Relaxed structures: amorphous SiO2/HfO2 with an oxide layer of 50% Eu and 50% Ta

Each slab has the added oxide between SiO2 below and HfO2 above. Learned potentials melted, quenched and relaxed it. DFT then relaxed only its middle, for up to 12 steps.

A slab (Eu4Hf24O112Si24Ta4), relaxed in r2SCAN:
168
Lattice="10.5 0 0 0 10.5 0 0 0 30" pbc="T T F"
O 4.05 3.231 5.468
O 6.595 4.036 5.54
O 1.349 4.02 5.72
O 7.47 6.649 5.731
O 6.12 1.372 5.877
O 5.039 7.69 5.886
O 3.249 5.728 5.95
Si 5.555 2.891 6.052
O 9.084 4.483 6.139
O 6.96 9.418 6.087
Si 2.902 4.169 6.2
Si 7.578 5.099 6.304
Si 6.583 7.89 6.367
O 8.576 0.774 6.559
Si 0.034 3.964 6.704
Si 3.808 7.034 6.714
Si 7.029 0.372 6.813
O 2.605 8.134 6.824
O 0.008 2.388 7.092
O 0.534 10.145 7.056
Si 9.966 0.881 7.369
O 5.448 2.96 7.659
Si 1.488 8.949 7.71
O 2.979 3.756 7.791
O 6.995 5.216 7.84
O 0.316 5.029 7.896
O 6.71 7.757 7.991
O 4.504 6.445 8.088
O 0.514 7.755 8.266
O 6.599 0.377 8.438
Si 4.164 3.02 8.616
Si 6.077 6.374 8.558
O 2.411 9.719 8.796
O 9.461 0.794 8.898
Si 0.559 6.25 8.907
O 3.743 1.508 9.024
O 1.273 1.649 9.341
Si 2.488 0.642 9.607
O 1.932 5.983 9.717
Si 5.772 0.167 9.779
O 4.552 3.932 9.903
O 9.884 5.924 10.019
Si 10.296 1.644 10.051
O 6.133 6.115 10.12
O 4.838 9.519 10.219
O 9.908 3.197 10.275
O 6.323 1.256 10.785
Si 5.069 5.147 10.866
Si 9.553 4.638 10.98
O 2.53 0.364 11.193
O 3.886 6.209 11.237
O 7.977 4.563 11.268
Si 2.348 5.607 11.265
O 10.396 0.765 11.392
O 2.325 4.154 11.901
Eu 3.228 8.604 11.907
O 5.635 4.556 12.231
O 1.614 6.695 12.245
Si 1.192 0.378 12.349
Si 6.254 1.328 12.438
O 10.216 4.868 12.446
Si 7.195 4.221 12.638
O 1.349 9.361 12.773
O 7.032 -0.001 12.947
O 4.766 1.576 12.909
O 7.192 2.584 12.899
O 1.433 1.508 13.424
O 4.41 8.603 13.609
Eu 3.161 2.785 13.703
Ta 0.847 5.636 13.803
O 7.634 4.796 14.028
O 2.688 5.535 14.325
Si 7.357 10.124 14.502
O 6.784 8.627 14.794
O 0.114 6.933 14.881
O 8.923 10.38 14.873
Si 5.175 8.281 14.974
O 0.556 4.085 15.069
O 4.608 4.073 15.076
O 6.473 0.709 15.378
Eu 6.687 3.287 15.415
Si 3.904 5.473 15.445
O 4.912 6.73 15.374
O 3.591 1.477 15.696
O 4.691 9.238 16.208
O 8.875 2.266 16.383
Hf 9.839 0.219 16.588
Ta 4.882 0.647 16.64
Ta 10.266 3.576 16.725
O 3.097 5.471 16.845
Hf 10.068 7.414 16.792
O 6.95 4.848 16.856
O 9.626 5.413 16.886
O 0.78 1.727 17.032
O 8.723 8.885 16.989
O 0.861 9.13 17.048
O 5.741 2.241 17.323
O 1.062 3.894 18.227
O 3.736 0.431 18.313
O 0.989 6.995 18.326
Hf 7.696 5.398 18.447
O 6.34 10.371 18.402
O 9.132 0.327 18.503
Hf 2.196 1.947 18.604
O 9.041 3.678 18.559
O 8.947 7.136 18.642
O 3.413 7.413 18.645
Eu 7.48 1.996 18.686
O 3.478 3.557 18.71
Hf 2.522 5.386 18.682
Ta 1.967 8.773 18.708
O 6.418 7.063 18.881
Hf 7.561 8.825 18.896
O 1.422 0.096 19.047
O 6.495 4.219 19.511
Hf 4.904 0.159 20.06
O 0.869 2.097 20.141
Hf 4.829 7.392 20.105
Hf 10.223 0.29 20.187
Hf 4.84 3.459 20.175
Hf 10.22 3.721 20.164
Hf 10.224 6.935 20.178
O 0.819 8.66 20.226
O 6 1.788 20.33
O 0.985 5.37 20.305
O 3.86 5.479 20.421
O 6.052 8.977 20.437
O 3.478 9.031 20.476
O 8.796 9.036 20.515
O 3.487 1.798 20.569
O 8.919 1.913 20.63
O 8.858 5.407 20.596
O 4.703 0.174 22.226
O 9.952 0.175 22.219
O 4.7 3.671 22.226
O 9.95 3.672 22.221
O 4.698 7.169 22.22
O 9.947 7.17 22.215
O 2.173 0.174 22.42
O 7.42 0.17 22.416
O 2.17 3.672 22.42
O 7.419 3.669 22.419
O 2.167 7.172 22.409
O 7.418 7.171 22.409
Hf 3.287 1.923 22.71
Hf 8.536 1.921 22.703
Hf 3.284 5.423 22.704
Hf 8.534 5.421 22.698
Hf 3.284 8.921 22.701
Hf 8.534 8.92 22.696
Hf 0.697 0.17 23.807
Hf 5.949 0.168 23.811
Hf 0.695 3.671 23.809
Hf 5.948 3.67 23.811
Hf 0.695 7.171 23.801
Hf 5.947 7.169 23.804
O 1.841 1.922 24.234
O 4.65 1.924 24.19
O 7.093 1.918 24.23
O 9.898 1.923 24.181
O 1.84 5.424 24.228
O 4.648 5.424 24.181
O 7.092 5.422 24.226
O 9.897 5.426 24.177
O 1.842 8.918 24.226
O 4.65 8.919 24.176
O 7.093 8.917 24.226
O 9.899 8.922 24.171

A slab (Eu4Hf24O112Si24Ta4), relaxed in r2SCAN:
168
Lattice="10.5 0 0 0 10.5 0 0 0 29" pbc="T T F"
O 5.556 5.339 5.019
O 2.915 6.08 5.045
O 4.749 7.971 5.139
O 3.831 10.454 5.058
O 6.627 9.704 5.162
O 1.243 9.675 5.293
Si 4.431 6.442 5.524
O 7.293 3.114 5.571
O 9.223 9.119 5.561
Si 5.069 9.499 5.598
O 1.045 4.351 5.679
O 0.517 7.113 5.678
Si 2.395 0.167 5.856
O 1.891 1.73 5.911
Si 1.555 5.878 5.935
O 9.864 2.401 5.982
Si 6.113 4.17 6.017
Si 0.204 8.68 6.069
Si 7.862 9.688 6.239
Si 0.844 2.901 6.416
Si 8.362 2.306 6.548
O 4.822 3.277 6.489
O 8.015 0.734 6.727
O 4.457 6.346 7.138
O 5.171 9.845 7.197
O 2.683 10.059 7.343
O 6.718 4.893 7.356
O 1.917 5.953 7.516
O 7.599 8.615 7.454
O 0.293 8.938 7.676
O 8.348 3.036 8.019
O 0.941 3.118 8.029
Si 4.509 2.993 8.069
Si 3.371 5.82 8.201
Si 4.021 10.445 8.178
O 3.85 1.557 8.268
Si 7.117 3.914 8.6
O 3.652 4.265 8.618
O 5.869 2.954 8.948
Si 7.772 8.503 9.047
Si 0.072 8.531 9.211
O 9.134 7.735 9.378
O 3.602 6.814 9.459
O 5.215 0.179 9.555
O 3.2 9.547 9.598
Si 0.866 3.038 9.668
O 1.258 7.583 9.697
O 6.323 8.122 9.726
O 7.59 4.601 9.958
O 7.764 9.963 10.005
Si 2.758 8.046 10.066
O 0.096 9.825 10.112
O 10.085 2.236 10.213
O 2.227 2.41 10.286
O 0.676 4.56 10.298
Si 6.144 9.651 10.329
Eu 3.321 0.896 11.169
Eu 9.6 0.589 11.382
Si 7.763 4.715 11.552
Si 0.151 5.124 11.706
O 9.095 5.657 11.73
O 2.901 8.109 11.699
O 5.654 9.713 11.854
O 6.371 5.278 12.133
O 3.776 5.728 12.146
O 1.099 6.317 12.194
O 1.42 0.543 12.308
O 8.118 3.4 12.473
Si 2.595 6.746 12.569
O 0.175 4.025 12.947
Si 5.008 5.127 12.998
O 4.545 3.61 13.338
Si 5.818 10.204 13.402
O 4.902 1.039 13.471
O 7.425 10.49 13.527
O 9.966 10.139 13.746
Ta 9.224 3.647 14.124
Ta 1.385 0.218 14.165
O 2.694 6.91 14.16
O 5.295 5.984 14.381
O 5.402 9.019 14.381
O 2.656 9.483 14.443
Si 8.669 0.221 14.547
O 8.893 1.843 14.522
O 2.342 1.898 14.478
Ta 4.481 2.486 14.953
O 8.139 4.896 14.975
Hf 3.937 7.994 15.17
O 5.954 3.428 15.608
O 0.03 3.676 15.683
O 0.618 0.696 15.966
Hf 6.4 5.399 15.996
O 8.477 10.195 16.04
O 4.292 0.935 16.139
O 3.349 3.607 16.127
Hf 1.546 2.519 16.253
O 5.038 7.007 16.664
O 2.945 8.498 16.94
O 7.981 6.078 17.386
Hf 9.371 0.549 17.606
O 8.221 2.136 17.617
Eu 9.325 4.066 17.786
O 5.703 4.926 17.826
O 0.233 2.199 17.925
O 2.688 2.213 18.023
O 10.27 9.095 18.028
Hf 4.14 0.572 18.096
O 0.201 5.912 18.058
O 5.112 9.244 18.119
O 5.208 2.215 18.222
O 3.114 5.737 18.201
Ta 3.928 7.529 18.206
Hf 9.326 7.351 18.348
Hf 4.023 3.85 18.361
O 7.888 10.395 18.95
O 2.49 0.124 19.262
Eu 6.95 2.124 19.481
Hf 6.622 5.615 19.514
O 7.706 7.506 19.538
O 2.408 7.683 19.531
Hf 1.324 2.233 19.604
O 7.925 4.212 19.557
Hf 1.486 5.689 19.59
Hf 6.473 9.197 19.604
Hf 1.1 9.274 19.601
O 2.55 3.924 19.805
O 5.154 7.374 19.881
O 5.308 0.374 20.042
O 0.003 0.527 20.015
O 0.098 3.946 19.957
O 5.211 4.135 20.077
O 10.422 7.436 20.074
O 1.137 2.215 21.674
O 6.387 2.215 21.672
O 1.139 5.715 21.676
O 6.388 5.717 21.674
O 1.141 9.21 21.679
O 6.389 9.213 21.675
O 3.861 2.223 21.868
O 9.11 2.214 21.866
O 3.859 5.726 21.87
O 9.111 5.718 21.87
O 3.861 9.22 21.87
O 9.112 9.214 21.869
Hf 4.976 0.471 22.156
Hf 10.226 0.466 22.157
Hf 4.976 3.974 22.156
Hf 10.226 3.966 22.157
Hf 4.978 7.472 22.158
Hf 10.23 7.466 22.162
Hf 2.39 2.221 23.258
Hf 7.638 2.214 23.257
Hf 2.39 5.722 23.262
Hf 7.641 5.716 23.259
Hf 2.393 9.219 23.263
Hf 7.642 9.214 23.259
O 1.095 0.471 23.632
O 6.343 0.469 23.631
O 1.094 3.971 23.632
O 6.344 3.97 23.63
O 1.099 7.466 23.637
O 6.349 7.467 23.632
O 3.536 0.473 23.681
O 8.786 0.465 23.681
O 3.537 3.973 23.682
O 8.786 3.963 23.68
O 3.542 7.473 23.689
O 8.79 7.467 23.687

A slab (Eu4Hf24O112Si24Ta4), relaxed in r2SCAN:
168
Lattice="10.5 0 0 0 10.5 0 0 0 29" pbc="T T F"
O 7.792 6.409 5.01
O 9.318 0.576 5.124
O 5.131 6.697 5.118
O 0.735 9.336 5.148
O 4.4 3.028 5.2
O 6.5 4.325 5.163
O 9.634 3.344 5.294
O 7.236 1.981 5.449
O 1.735 3.892 5.385
O 2.828 7.731 5.407
O 10.344 5.91 5.501
Si 6.416 5.857 5.585
Si 8.843 1.992 5.784
Si 5.953 2.95 5.765
O 9.013 8.357 5.763
Si 0.259 4.372 5.904
Si 9.833 9.723 5.86
Si 9.035 6.769 5.965
Si 2.049 9.017 6.005
Si 3.193 3.701 6.113
O 2.794 10.474 6.113
Si 3.943 6.858 6.221
O 3.531 5.275 6.594
O 3.059 2.506 7.236
O 6.294 5.914 7.214
O 9.304 1.963 7.353
O 5.747 2.725 7.354
Si 2.815 0.906 7.465
O 0.318 4.396 7.532
O 8.743 6.346 7.538
O 4.352 7.884 7.457
O 1.593 8.544 7.488
O 9.842 10.011 7.46
Si 10.226 0.905 8.187
O 1.346 0.961 8.156
Si 7.461 5.685 8.316
O 3.918 0.04 8.35
O 7.516 4.09 8.633
Si 4.379 8.989 8.661
O 1.609 6.297 8.825
Si 6.372 2.96 8.858
Si 0.509 5.118 8.978
Si 1.792 7.91 8.984
O 5.857 8.986 9.355
O 6.788 6.463 9.534
O 3.238 8.341 9.604
O 9.706 1.02 9.698
O 7.13 1.755 9.669
O 5.159 3.501 9.786
O 0.958 3.832 9.877
O 9.781 5.803 9.89
Si 6.739 7.937 10.217
O 0.806 8.426 10.161
O 8.356 8.15 10.393
Si 8.448 1.523 10.628
Si 9.118 6.817 11.016
O 8.972 3.02 11.186
O 3.252 4.628 11.232
Si 4.731 3.971 11.273
Ta 0.328 3.243 11.559
O 6.082 7.7 11.683
Si 1.048 8.107 11.77
O 8.396 0.577 11.912
O 5.698 5.073 11.901
O 8.05 5.961 11.88
O 2.231 7.002 11.933
O 0.999 1.637 11.977
O 10.157 7.316 12.149
O 4.808 2.711 12.295
Si 2.474 5.475 12.398
Si 6.549 6.315 12.438
O 1.031 4.706 12.57
O 1.117 9.359 12.722
Eu 10.122 0.283 13.277
O 7.067 2.852 13.734
Si 5.447 2.507 13.767
O 10.04 2.778 13.752
O 3.276 5.37 13.765
O 6.484 6.442 14.022
O 5.174 0.981 14.223
O 9.195 5.507 14.186
Ta 8.588 3.747 14.369
O 4.921 3.458 14.942
O 2.735 1.839 15.332
O 1.103 7.292 15.331
Ta 9.812 6.882 15.362
O 8.686 8.352 15.485
Hf 3.904 5.021 15.567
Ta 4.05 0.584 15.749
O 10.161 0.592 15.651
O 2.757 9.719 15.716
Eu 0.781 2.514 15.793
O 3.876 7.048 15.865
Eu 6.14 7.566 15.867
O 8.999 3.522 16.135
O 5.506 9.707 16.174
O 2.14 4.502 16.409
O 5.668 5.421 16.72
Hf 2.428 8.092 16.698
O 9.474 5.973 16.904
Eu 9.219 9.895 17.271
O 4.395 1.1 17.585
O 0.578 8.465 17.793
O 7.099 8.334 17.897
O 7.387 0.51 17.97
O 0.488 3.106 18.014
O 7.431 3.213 18.147
O 3.936 8.765 18.089
Hf 9.186 4.352 18.212
Hf 5.694 9.973 18.218
O 3.97 3.772 18.299
Hf 2.03 4.573 18.407
Hf 5.909 4.578 18.497
O 2.563 6.524 18.491
O 7.788 5.589 18.956
O 0.259 5.508 19.114
O 9.495 0.76 19.285
O 2.259 0.996 19.41
Hf 7.541 1.792 19.549
Hf 3.978 2.039 19.521
O 5.418 6.226 19.529
Hf 0.498 7.465 19.515
Hf 7.288 7.37 19.62
Hf 3.912 7.574 19.645
Hf 0.544 1.888 19.709
O 5.635 0.847 19.776
O 9.162 8.209 19.971
O 5.736 3.312 20.138
O 9.215 3.256 20.056
O 2.163 3.447 20.124
O 5.69 8.69 20.083
O 2.134 8.428 20.2
O 0.438 2.106 21.748
O 3.935 2.107 21.748
O 7.436 2.108 21.75
O 0.438 7.358 21.74
O 3.938 7.359 21.74
O 7.439 7.359 21.742
O 0.438 4.633 21.938
O 3.934 4.633 21.935
O 7.436 4.635 21.938
O 0.437 9.885 21.938
O 3.942 9.886 21.937
O 7.441 9.887 21.934
Hf 2.186 3.516 22.23
Hf 5.685 3.519 22.227
Hf 9.186 3.518 22.229
Hf 2.19 8.77 22.221
Hf 5.691 8.77 22.221
Hf 9.188 8.77 22.223
Hf 0.438 0.853 23.332
Hf 3.94 0.853 23.331
Hf 7.439 0.854 23.331
Hf 0.439 6.106 23.325
Hf 3.937 6.106 23.323
Hf 7.437 6.106 23.325
O 2.185 2.146 23.706
O 9.189 2.149 23.704
O 5.683 2.151 23.704
O 5.685 4.96 23.749
O 2.186 7.399 23.693
O 5.688 7.401 23.695
O 9.19 7.399 23.697
O 2.188 4.956 23.755
O 9.186 4.958 23.753
O 2.19 10.204 23.751
O 5.692 10.207 23.753
O 9.186 10.205 23.756

A slab (Eu4Hf24O112Si24Ta4), relaxed in r2SCAN:
168
Lattice="10.5 0 0 0 10.5 0 0 0 30" pbc="T T F"
O 3.676 7.601 5.47
O 3.082 10.198 5.603
O 5.307 5.463 5.685
O 2.122 2.226 5.766
O 2.661 4.949 5.76
O 0.123 4.007 5.961
O 5.762 9.239 5.976
Si 3.829 6.07 6.067
Si 4.127 9.036 6.148
O 0.396 0.261 6.194
O 7.866 4.524 6.218
O 7.292 7.121 6.21
Si 1.979 0.696 6.342
O 8.884 2.026 6.319
Si 1.704 3.715 6.323
O 8.358 9.813 6.273
Si 9.169 3.607 6.644
Si 6.698 5.622 6.566
Si 7.172 8.71 6.642
Si 9.377 0.523 6.772
O 3.804 6.419 7.649
O 4.008 9.13 7.765
O 2.336 0.606 7.937
O 1.901 3.538 7.925
O 6.119 5.39 8.117
O 9.402 3.874 8.229
O 7.287 8.563 8.276
O 9.405 0.626 8.399
O 8.967 6.445 8.512
Si 4.685 5.792 8.841
Si 3.455 10.267 8.761
Si 9.754 5.168 9.133
O 0.86 5.498 9.186
Si 8.414 7.812 9.187
O 4.608 0.813 9.283
Si 2.032 4.332 9.33
O 9.706 8.765 9.432
O 3.625 4.694 9.476
Si 9.644 10.352 9.791
O 4.943 6.885 10.002
O 2.803 9.542 10.041
O 1.55 3.484 10.648
O 9.106 4.864 10.582
O 7.721 7.438 10.571
O 0.417 0.341 10.662
O 8.437 0.1 10.797
Si 5.152 1.008 10.815
O 5.849 2.446 11.047
O 6.103 10.325 11.368
Si 4.603 7.144 11.566
Si 3.167 9.798 11.605
O 3.806 0.794 11.724
O 3.383 6.163 11.986
O 4.145 8.611 12.004
Si 7.499 7.348 12.149
Si 7.554 10.346 12.128
Si 1.204 3.397 12.236
Si 8.878 4.735 12.171
Si 0.618 0.3 12.284
O 5.977 6.917 12.415
Si 6.091 3.174 12.49
O 7.637 3.741 12.539
O 5.091 4.426 12.596
O 1.889 9.842 12.558
O 0.869 1.871 12.726
O 10.324 4.177 12.699
O 8.549 6.243 12.765
O 7.789 8.816 12.784
O 2.489 3.913 13.068
Si 3.683 5.028 13.111
O 7.678 0.964 13.233
O 10.008 10.24 13.271
O 5.462 2.209 13.641
O 3.801 5.751 14.531
Eu 9.278 1.718 14.594
O 1.798 7.952 14.826
Eu 9.938 8.471 14.833
O 4.189 10.04 14.877
Ta 4.602 1.441 15.148
O 8.865 3.764 15.367
O 1.428 4.926 15.62
O 9.707 6.337 15.888
Ta 2.573 6.527 15.914
O 7.915 8.323 15.922
O 0.537 10.041 15.879
O 2.785 1.194 15.961
O 6.046 0.912 16.126
O 4.352 3.155 16.08
Hf 2.444 9.576 16.108
O 0.483 2.596 16.227
Eu 5.816 8.986 16.153
O 8.613 0.818 16.435
Ta 10.149 4.501 16.481
O 3.827 7.999 16.518
O 6.444 6.102 16.789
Hf 2.341 3.144 16.889
O 3.492 5.161 17.2
Ta 5.335 4.678 17.322
Hf 8.352 6.909 17.293
O 1.44 7.263 17.251
Eu 0.02 0.815 17.739
Hf 7.279 1.213 17.867
O 6.041 2.906 18.005
O 8.963 5.016 17.953
O 1.093 4.334 18.104
O 9.686 8.262 18.124
O 6.048 9.964 18.177
O 1.936 9.806 18.299
O 2.2 1.967 18.431
O 8.854 2.447 18.543
O 8.695 0.061 19.098
O 5.338 4.988 19.103
Hf 1.252 7.841 19.124
O 7.953 6.89 19.404
O 2.627 6.58 19.638
O 0.108 6.278 19.939
Hf 8.821 8.725 19.887
Hf 2.32 0.588 19.961
O 4.215 1.42 19.961
O 6.776 1.413 20.043
Hf 5.418 3.148 20.026
Hf 1.772 4.886 19.972
Hf 8.888 5.185 20.002
O 0.357 1.145 20.119
Hf 5.429 10.258 20.085
Hf 9.011 1.811 20.371
O 3.58 9.47 20.489
O 10.345 3.781 20.598
O 3.493 3.861 20.562
O 7.348 3.851 20.592
O 0.185 8.964 20.56
O 7.004 9.133 20.655
O 1.857 0.034 22.192
O 5.357 0.037 22.186
O 8.848 0.036 22.188
O 1.859 5.286 22.196
O 5.361 5.289 22.198
O 8.85 5.287 22.2
O 1.862 2.757 22.385
O 5.358 2.76 22.39
O 8.857 2.76 22.388
O 1.86 8.007 22.387
O 5.363 8.007 22.391
O 8.859 8.007 22.388
Hf 0.11 3.874 22.677
Hf 3.61 3.873 22.678
Hf 7.108 3.877 22.681
Hf 0.109 9.122 22.673
Hf 3.612 9.121 22.672
Hf 7.11 9.123 22.672
Hf 1.859 1.284 23.775
Hf 5.358 1.283 23.775
Hf 8.856 1.286 23.774
Hf 1.861 6.537 23.779
Hf 5.362 6.536 23.784
Hf 8.859 6.537 23.784
O 0.102 10.489 24.144
O 3.611 10.487 24.145
O 7.104 10.49 24.146
O 0.11 2.43 24.197
O 3.607 2.429 24.204
O 7.108 2.432 24.204
O 0.111 5.24 24.151
O 3.61 5.239 24.154
O 7.107 5.24 24.162
O 0.11 7.683 24.202
O 3.611 7.681 24.202
O 7.112 7.685 24.206

A slab (Eu4Hf24O112Si24Ta4), relaxed in r2SCAN:
168
Lattice="10.5 0 0 0 10.5 0 0 0 30" pbc="T T F"
O 2.317 4.683 5.414
O 4.77 3.497 5.607
O 10.159 4.002 5.577
O 4.715 6.122 5.685
O 7.372 3.883 5.966
Si 3.841 4.795 6.006
O 1.594 2.268 6.188
Si 1.159 3.825 6.203
O 6.919 7.622 6.218
O 6.469 1.469 6.44
Si 6.066 3.047 6.491
Si 8.874 3.632 6.528
O 2.811 0.039 6.56
O 8.157 9.908 6.561
Si 5.41 7.195 6.695
O 8.982 2.022 6.822
O 4.389 8.449 6.763
O 9.612 7.793 6.975
Si 7.846 0.887 7.117
Si 8.081 8.376 7.102
Si 2.26 1.358 7.337
Si 3.17 9.232 7.454
O 3.602 4.779 7.606
O 1.856 8.238 7.62
O 1.033 4.197 7.789
O 8.996 4.578 7.851
O 3.384 2.216 8.149
O 5.712 3.369 8.062
Si 0.318 7.854 8.096
O 5.585 6.609 8.21
O 1.217 0.791 8.439
Si 4.162 3.597 8.548
O 7.768 0.681 8.703
Si 10.361 4.846 8.703
O 7.567 8.204 8.662
O 3.718 9.927 8.83
O 0.245 6.421 8.869
O 10.392 9.069 9.072
Si 6.683 6.997 9.395
O 7.577 3.071 9.602
O 5.529 1.188 9.673
Si 0.668 10.367 9.657
Si 7.088 1.554 9.876
O 7.553 5.722 9.961
Si 4.261 0.281 10.104
O 4.072 3.885 10.133
O 9.887 4.337 10.156
Si 8.245 4.301 10.409
O 1.761 9.637 10.627
O 10.254 0.748 10.667
O 5.942 7.562 10.726
O 3.298 1.434 10.757
O 4.686 9.796 11.313
O 7.467 1.253 11.412
Si 3.871 2.841 11.365
O 3.419 7.561 11.631
Si 4.916 8.244 11.778
O 8.096 3.827 11.948
Ta 1.769 8.413 12.137
Si 10.371 0.608 12.294
O 5.166 2.685 12.307
O 2.671 3.4 12.38
Si 7.961 2.315 12.572
O 0.873 6.915 12.672
O 10.386 9.529 12.721
O 1.291 1.145 12.809
O 9.332 1.576 13.048
O 5.246 8.312 13.364
Si 2.327 2.156 13.45
O 3.668 1.285 13.636
O 10.035 4.577 13.735
O 2.375 9.057 13.748
O 7.03 2.45 13.846
Si 5.412 1.988 13.875
Eu 1.619 5.193 13.993
O 5.752 0.418 14.304
O 8.351 6.939 14.332
Hf 4.146 9.823 14.449
O 1.799 2.937 14.741
Eu 10.102 8.539 14.804
O 4.924 2.957 15.133
Ta 9.119 5.365 15.106
O 0.279 6.449 15.478
Eu 6.716 7.794 15.709
O 7.815 4.135 15.928
O 5.419 5.921 15.857
O 3.109 0.266 15.967
O 2.638 5.719 16.096
O 4.497 8.646 16.099
O 8.354 9.259 16.126
Hf 5.9 4.077 16.381
O 10.239 4.17 16.421
O 0.397 9.969 16.363
Eu 1.225 1.726 16.569
O 8.386 6.549 16.897
O 9.473 1.579 17.072
Hf 1.037 5.449 17.322
Hf 4.067 6.495 17.373
Hf 9.34 10.192 17.543
Ta 3.692 9.893 17.571
O 5.408 0.176 17.806
Hf 8.843 3.337 17.837
O 5.875 7.53 18.05
O 6.821 3.122 18.088
O 5.006 4.812 18.095
O 2.936 8.167 18.143
O 2.301 0.657 18.231
O 1.305 3.459 18.184
O 0.153 7.096 18.221
Si 9.099 6.566 18.364
O 2.584 5.642 18.656
O 9.338 5.02 18.788
O 7.848 0.011 19.156
O 8.163 7.371 19.395
O 10.43 10.488 19.379
Hf 5.843 0.189 19.729
O 9.051 2.519 19.672
Hf 5.737 3.715 19.711
O 3.898 10.112 19.759
O 3.902 3.117 19.853
Ta 6.258 7.23 19.858
Hf 2.083 3.764 19.986
O 4.332 6.97 20.032
Hf 1.96 0.189 20.128
Hf 2.387 7.171 20.087
Hf 9.044 0.842 20.483
O 6.309 1.912 20.614
O 6.404 5.409 20.578
O 1.264 1.997 20.7
O 1.376 5.519 20.736
O 1.436 8.862 20.694
O 6.271 8.961 20.679
O 2.558 0.232 22.307
O 7.809 0.225 22.315
O 2.556 3.733 22.311
O 7.807 3.73 22.314
O 2.552 7.241 22.309
O 7.804 7.23 22.313
O 0.032 0.233 22.502
O 5.284 0.231 22.508
O 0.031 3.734 22.503
O 5.283 3.732 22.508
O 0.027 7.234 22.503
O 5.279 7.232 22.505
Hf 1.149 1.983 22.792
Hf 6.399 1.981 22.8
Hf 1.145 5.485 22.793
Hf 6.396 5.484 22.799
Hf 1.148 8.983 22.791
Hf 6.397 8.982 22.798
Hf 3.811 0.23 23.892
Hf 9.066 0.229 23.894
Hf 3.811 3.731 23.895
Hf 9.063 3.73 23.896
Hf 3.808 7.233 23.893
Hf 9.061 7.232 23.895
O 2.52 1.984 24.264
O 4.96 1.981 24.321
O 7.772 1.983 24.27
O 10.212 1.98 24.316
O 2.516 5.487 24.264
O 4.957 5.482 24.321
O 7.77 5.484 24.269
O 10.21 5.482 24.318
O 2.519 8.988 24.265
O 4.959 8.98 24.32
O 7.77 8.981 24.271
O 10.212 8.982 24.318
